Relaxed surfaces of Zn5TeS4 (I-4m2)

Miller indices refer to the conventional cell with roughly a = 3.9 Å, c = 27.2 Å. A slab's termination, or an adsorbate's site, needn't be the most stable one. Unless it was free, the lattice is the bulk crystal's, which may come from another functional.

A (1 1 10) slab (24 S, 6 Te and 30 Zn atoms), relaxed in r2SCAN+rVV10:
60
Lattice="5.5351 0 0 0 19.4508 0 0 0 24.4114" pbc="T T F"
Te 4.076 5.964 6.704
S 4.101 1.6 7.06
Zn 4.966 3.666 7.437
S 4.208 9.773 7.385
S 4.146 17.265 7.377
S 4.169 13.532 7.457
Zn 5.387 7.882 7.78
Zn 5.202 19.215 7.796
Zn 5.272 11.653 8
Zn 5.257 15.417 8.028
Zn 2.752 1.638 8.942
Te 1.433 3.865 9.039
Zn 2.96 5.987 9.084
S 1.437 19.171 9.239
S 1.506 7.821 9.344
Zn 2.886 9.717 9.275
Zn 2.832 17.273 9.274
S 1.499 11.604 9.44
Zn 2.865 13.502 9.36
S 1.469 15.383 9.491
Te 4.191 1.864 11.115
S 4.231 5.886 11.112
Zn 0.094 7.771 11.24
S 4.252 9.669 11.215
S 4.209 17.222 11.227
Zn 0.039 19.131 11.151
Zn 0.112 4.005 11.269
Zn 0.099 11.561 11.337
S 4.239 13.451 11.302
Zn 0.085 15.343 11.408
Zn 2.852 5.838 13.003
S 1.472 7.73 13.109
Zn 2.867 9.621 13.074
Zn 2.88 17.177 13.142
S 1.442 3.959 13.184
S 1.484 11.513 13.197
Zn 2.862 13.411 13.171
Zn 2.807 2.051 13.261
S 1.463 15.296 13.299
Te 1.423 19.318 13.297
S 4.236 5.798 14.92
S 4.266 9.577 14.971
Zn 0.065 3.909 15.138
Zn 0.097 7.68 15.052
Zn 0.119 11.465 15.136
S 4.274 13.361 15.068
S 4.204 2.011 15.172
Zn 0.192 15.194 15.328
Te 4.201 17.316 15.372
Zn 5.519 0.093 15.47
Zn 2.489 5.764 16.383
Zn 2.504 9.528 16.412
Zn 2.435 1.967 16.615
Zn 2.62 13.3 16.631
S 1.379 3.917 17.034
S 1.401 7.649 16.955
S 1.44 11.409 17.026
Zn 2.199 17.516 16.974
S 1.334 0.131 17.352
Te 1.309 15.218 17.707

A (100) slab (24 S, 6 Te and 30 Zn atoms), relaxed in r2SCAN+rVV10:
60
Lattice="3.9139 0 0 0 27.3386 0 0 0 24.0448" pbc="T T F"
Te 1.957 6.803 6.787
S 1.957 23.71 6.949
S 1.957 17.371 6.962
S 1.957 12.261 7.101
S 1.957 1.448 7.176
Zn 0 22.623 7.299
Zn 0 16.393 7.554
Zn 0 0.433 7.701
Zn 0 11.271 7.679
Zn 0 5.551 7.791
Te 0 20.473 8.718
Zn 1.957 18.771 8.799
Zn 1.957 8.269 8.94
Zn 1.957 24.768 9.011
Zn 1.957 13.478 9.067
Zn 1.957 2.598 9.176
S 0 9.571 9.197
S 0 14.77 9.152
S 0 26.047 9.189
S 0 3.888 9.34
S 1.957 17.53 10.829
Zn 0 22.035 10.833
S 1.957 23.348 10.886
S 1.957 12.192 11.049
Zn 0 16.222 10.985
S 1.957 1.265 11.131
Te 1.957 6.817 11.146
Zn 0 10.882 11.162
Zn 0 27.293 11.173
Zn 0 5.162 11.309
Zn 1.957 18.831 12.735
Zn 1.957 13.624 12.872
S 0 14.935 12.914
Te 0 20.487 12.898
Zn 1.957 24.551 12.882
S 0 25.861 12.995
Zn 1.957 2.552 13.06
S 0 3.861 13.215
Zn 1.957 8.366 13.212
S 0 9.679 13.159
S 1.957 17.557 14.705
S 1.957 23.241 14.848
S 1.957 1.1 14.893
S 1.957 12.378 14.856
Zn 0 16.267 14.869
Zn 0 11.099 15.034
Zn 0 27.147 14.978
Zn 0 21.939 15.104
Zn 0 5.101 15.246
Te 1.957 6.804 15.327
Zn 1.957 14.102 16.344
Zn 1.957 19.221 16.253
Zn 1.957 24.941 16.365
Zn 1.957 2.724 16.491
Zn 1.957 8.953 16.746
S 0 15.118 16.869
S 0 25.931 16.944
S 0 3.702 17.083
S 0 10.041 17.096
Te 0 20.472 17.257

A (101) slab (12 S, 3 Te and 15 Zn atoms), relaxed in r2SCAN+rVV10 with the first 10 atoms held:
30
Lattice="3.9139 0 0 -1.957 13.8087 0 0 0 25.227" pbc="T T F"
Zn 1.957 7.584 11.004
S 0 8.867 11.188
Zn 1.957 12.699 11.737
S 1.957 0.167 11.919
Zn 0 4.006 12.469
Te 1.957 5.656 12.705
Zn 0 9.87 13.309
S 1.957 11.146 13.491
Zn 1.957 1.165 14.039
S 0 2.445 14.223
S 0 9.687 7.221
Zn 1.957 8.629 7.454
S 1.957 0.81 7.97
Zn 1.957 13.55 8.364
Te 1.957 6.274 8.521
Zn 0 4.867 9.258
Zn 0 10.428 9.455
S 1.957 11.675 9.649
Zn 1.957 1.653 10.133
S 0 2.956 10.367
S 0 8.214 14.938
Zn 1.957 6.87 15.114
Zn 1.957 12.113 15.682
S 0 13.37 15.7
Zn 0 3.62 16.427
Zn 0 9.664 16.702
Te 1.957 5.193 16.996
Zn 1.957 1.085 17.432
S 1.957 10.575 17.391
S 0 1.944 18.083

A (118) slab (40 S, 10 Te and 50 Zn atoms), relaxed in r2SCAN+rVV10 with the first 38 atoms held:
100
Lattice="11.0702 0 0 2.7675 17.5898 0 0 0 25.0136" pbc="T T F"
Zn 2.768 10.623 10.642
Zn 8.303 10.623 10.642
S 1.384 8.75 10.906
S 6.919 8.75 10.906
Zn 2.768 6.878 11.17
Zn 8.303 6.878 11.17
S 1.384 5.002 11.431
S 6.919 5.002 11.431
Te 1.384 0.957 11.717
Te 6.919 0.957 11.717
Zn 2.768 3.123 11.691
Zn 8.303 3.123 11.691
Zn 5.535 16.38 11.743
Zn 11.07 16.38 11.743
S 4.151 14.502 12.003
S 9.686 14.502 12.003
Zn 5.535 12.626 12.264
Zn 11.07 12.626 12.264
S 4.151 10.754 12.528
S 9.686 10.754 12.528
Zn 5.535 8.881 12.792
Zn 11.07 8.881 12.792
S 4.151 7.008 13.056
S 9.686 7.008 13.056
Zn 5.535 5.136 13.321
Zn 11.07 5.136 13.321
S 4.151 3.26 13.582
S 9.686 3.26 13.582
Zn 5.535 1.381 13.841
Zn 11.07 1.381 13.841
Zn 2.768 14.639 13.894
Zn 8.303 14.639 13.894
Te 6.919 16.805 13.868
Te 12.454 16.805 13.868
S 6.919 12.76 14.153
S 12.454 12.76 14.153
Zn 2.768 10.884 14.415
Zn 8.303 10.884 14.415
Te 1.024 4.724 7.034
Te 7.006 4.711 6.961
S 12.334 8.598 6.999
S 1.217 0.374 7.643
Zn 9.384 5.417 7.582
S 6.762 0.365 7.659
Zn 2.392 6.938 7.757
Zn 7.673 2.397 7.868
Zn 2.002 2.47 7.913
S 4.086 14.207 8.165
S 9.611 14.199 8.165
Zn 5.131 16.178 8.448
Zn 10.659 16.162 8.459
S 9.539 10.436 8.728
S 4.049 10.498 8.685
Zn 11.138 8.782 8.866
Zn 10.654 12.347 8.944
Zn 5.177 12.412 8.982
S 4.157 6.704 9.247
Zn 5.777 4.944 9.33
Te 4.096 2.874 9.403
S 9.774 6.792 9.371
Te 9.659 2.783 9.508
Zn 11.203 4.965 9.546
Zn 5.163 8.761 9.465
Zn 5.437 0.637 9.554
Zn 11.014 0.559 9.564
S 6.918 16.29 9.863
S 12.454 16.256 9.872
Zn 2.769 14.345 10.06
Zn 8.309 14.383 10.056
S 6.938 12.522 10.416
S 12.45 12.497 10.382
S 6.927 9.015 14.645
S 12.462 9.011 14.661
Zn 2.785 7.172 15
Zn 8.32 7.182 14.976
S 1.384 5.273 15.195
S 6.946 5.283 15.174
Zn 2.81 3.384 15.502
Zn 8.264 3.379 15.473
Zn 10.464 16.939 15.507
S 1.5 1.418 15.628
S 6.891 1.512 15.748
Zn 5.228 12.866 15.694
Zn 10.77 12.903 15.669
Zn 5.157 9.146 16.072
Zn 10.698 9.203 16.074
S 4.051 11.053 16.339
S 9.58 11.101 16.343
Te 3.89 14.901 16.317
Zn 5.743 16.676 16.257
Te 9.372 14.869 16.398
Zn 5.16 5.418 16.595
Zn 10.669 5.553 16.59
Zn 11.107 2.439 16.793
S 4.083 7.358 16.895
S 9.569 7.444 16.911
Zn 4.981 1.577 17.179
S 4.071 3.643 17.397
S 9.547 3.737 17.447
S 6.91 17.35 17.991
